Relaxed structures from a DFT study of these cases:
- Mo in place of one Al atom in the top plane of the Al-terminated γ-TiAl(110) surface; indices of the four-atom cell
- Mo in place of one Al atom 2.7 Å below the Al-terminated γ-TiAl(110) surface; indices of the four-atom cell
- Mo in place of one Al atom 5.5 Å below the Al-terminated γ-TiAl(110) surface; indices of the four-atom cell

They can include metastable forms, forms that only their symmetry keeps from distorting, and reference structures, such as a clean host or a free molecule. Many lattices were held, and may come from another functional. Learned potentials proposed many of the starting structures, and made any amorphous part.

A slab (29 Al, 1 Mo and 24 Ti atoms), relaxed in rev-vdW-DF2 with the first 18 atoms held:
54
Lattice="8.5959 0 0 -2.7507 7.9604 0 0 0 24.7" pbc="T T F"
Al 4.298 0 5.5
Al -0.459 1.327 5.5
Al 3.381 2.654 5.5
Al -1.375 3.98 5.5
Al 2.464 5.307 5.5
Al -2.292 6.634 5.5
Ti 1.92 0.663 6.904
Ti 5.759 1.99 6.904
Ti 1.003 3.317 6.904
Ti 4.842 4.644 6.904
Ti 0.086 5.97 6.904
Ti 3.925 7.297 6.904
Al 4.298 0 8.307
Al -0.459 1.327 8.307
Al 3.381 2.654 8.307
Al -1.375 3.98 8.307
Al 2.464 5.307 8.307
Al -2.292 6.634 8.307
Ti 1.917 0.663 9.729
Ti 5.762 1.99 9.729
Ti 1 3.315 9.727
Ti 4.851 4.646 9.732
Ti 0.078 5.968 9.732
Ti 3.928 7.299 9.727
Al 4.296 0 11.115
Al -0.459 1.327 11.117
Al 3.383 2.654 11.115
Al -1.372 3.984 11.125
Al 2.464 5.307 11.115
Al 6.3 6.631 11.125
Ti 1.89 0.654 12.501
Ti 5.789 2.001 12.501
Ti 1.007 3.318 12.504
Ti 4.843 4.644 12.523
Ti 0.085 5.972 12.523
Ti 3.921 7.297 12.504
Al 4.292 0.025 13.893
Al -0.459 1.328 13.949
Al 3.386 2.631 13.893
Al 2.464 5.308 13.912
Al -1.38 3.991 13.963
Al -2.289 6.625 13.963
Ti 1.946 0.662 15.33
Ti 5.732 1.993 15.329
Ti 1.084 3.386 15.39
Ti 4.689 4.642 15.414
Ti 0.238 5.975 15.414
Ti 3.843 7.231 15.39
Mo 2.464 5.309 16.573
Al 4.307 0.027 16.693
Al -0.459 1.328 16.657
Al 3.37 2.63 16.692
Al -1.372 3.996 16.67
Al 6.298 6.621 16.67

A slab (29 Al, 1 Mo and 24 Ti atoms), relaxed in rev-vdW-DF2 with the first 18 atoms held:
54
Lattice="8.5959 0 0 -2.7507 7.9604 0 0 0 24.7" pbc="T T F"
Al 4.298 0 5.5
Al -0.459 1.327 5.5
Al 3.381 2.654 5.5
Al -1.375 3.98 5.5
Al 2.464 5.307 5.5
Al -2.292 6.634 5.5
Ti 1.92 0.663 6.904
Ti 5.759 1.99 6.904
Ti 1.003 3.317 6.904
Ti 4.842 4.644 6.904
Ti 0.086 5.97 6.904
Ti 3.925 7.297 6.904
Al 4.298 0 8.307
Al -0.459 1.327 8.307
Al 3.381 2.654 8.307
Al -1.375 3.98 8.307
Al 2.464 5.307 8.307
Al -2.292 6.634 8.307
Ti 1.919 0.66 9.723
Ti 5.766 1.992 9.732
Ti 0.995 3.316 9.732
Ti 4.843 4.648 9.723
Ti 0.073 5.967 9.731
Ti 3.938 7.302 9.731
Al -0.459 1.336 11.143
Al 3.38 2.655 11.111
Al 7.22 3.975 11.143
Al 2.46 5.325 11.103
Al -2.293 6.636 11.135
Al 1.55 7.947 11.102
Ti 1.976 0.695 12.515
Ti 5.673 1.974 12.53
Ti 1.087 3.34 12.531
Ti 4.782 4.618 12.516
Ti 0.099 5.974 12.516
Ti 3.909 7.301 12.516
Al 4.288 0.006 13.948
Al -0.456 1.343 13.934
Mo 3.379 2.659 13.911
Al 7.214 3.977 13.935
Al 2.47 5.312 13.949
Al -2.294 6.641 13.935
Ti 1.969 0.702 15.347
Ti 5.685 1.981 15.348
Ti 4.79 4.624 15.347
Ti 1.069 3.342 15.352
Ti 0.089 5.974 15.381
Ti 3.916 7.308 15.38
Al -0.453 1.352 16.65
Al 4.287 0.008 16.721
Al 3.379 2.664 16.728
Al 7.206 3.97 16.652
Al 2.47 5.317 16.722
Al -2.296 6.643 16.657

A slab (29 Al, 1 Mo and 24 Ti atoms), relaxed in rev-vdW-DF2 with the first 18 atoms held:
54
Lattice="8.5959 0 0 -2.7507 7.9604 0 0 0 24.7" pbc="T T F"
Al 4.298 0 5.5
Al -0.459 1.327 5.5
Al 3.381 2.654 5.5
Al -1.375 3.98 5.5
Al 2.464 5.307 5.5
Al -2.292 6.634 5.5
Ti 1.92 0.663 6.904
Ti 5.759 1.99 6.904
Ti 1.003 3.317 6.904
Ti 4.842 4.644 6.904
Ti 0.086 5.97 6.904
Ti 3.925 7.297 6.904
Al 4.298 0 8.307
Al -0.459 1.327 8.307
Al 3.381 2.654 8.307
Al -1.375 3.98 8.307
Al 2.464 5.307 8.307
Al -2.292 6.634 8.307
Ti 1.965 0.691 9.743
Ti 5.688 1.976 9.747
Ti 1.074 3.333 9.748
Ti 4.795 4.618 9.744
Ti 0.094 5.971 9.731
Ti 3.916 7.299 9.731
Al -0.461 1.342 11.122
Mo 3.379 2.657 11.126
Al 7.218 3.972 11.123
Al 2.467 5.316 11.127
Al 6.301 6.637 11.124
Al 1.54 7.958 11.127
Ti 1.968 0.695 12.509
Ti 5.681 1.978 12.5
Ti 1.075 3.341 12.501
Ti 4.789 4.623 12.511
Ti 0.093 5.975 12.523
Ti 3.913 7.303 12.523
Al -0.46 1.339 13.92
Al 3.378 2.66 13.939
Al 7.214 3.981 13.92
Al 6.3 6.64 13.929
Al 2.457 5.328 13.96
Al 1.548 7.952 13.959
Ti 1.918 0.667 15.377
Ti 5.764 1.998 15.365
Ti 0.99 3.326 15.364
Ti 4.836 4.657 15.378
Ti 0.067 5.975 15.373
Ti 3.936 7.309 15.373
Al 4.298 0.006 16.686
Al -0.461 1.337 16.675
Al 3.376 2.663 16.669
Al 7.214 3.988 16.675
Al 2.454 5.32 16.686
Al 6.299 6.643 16.683
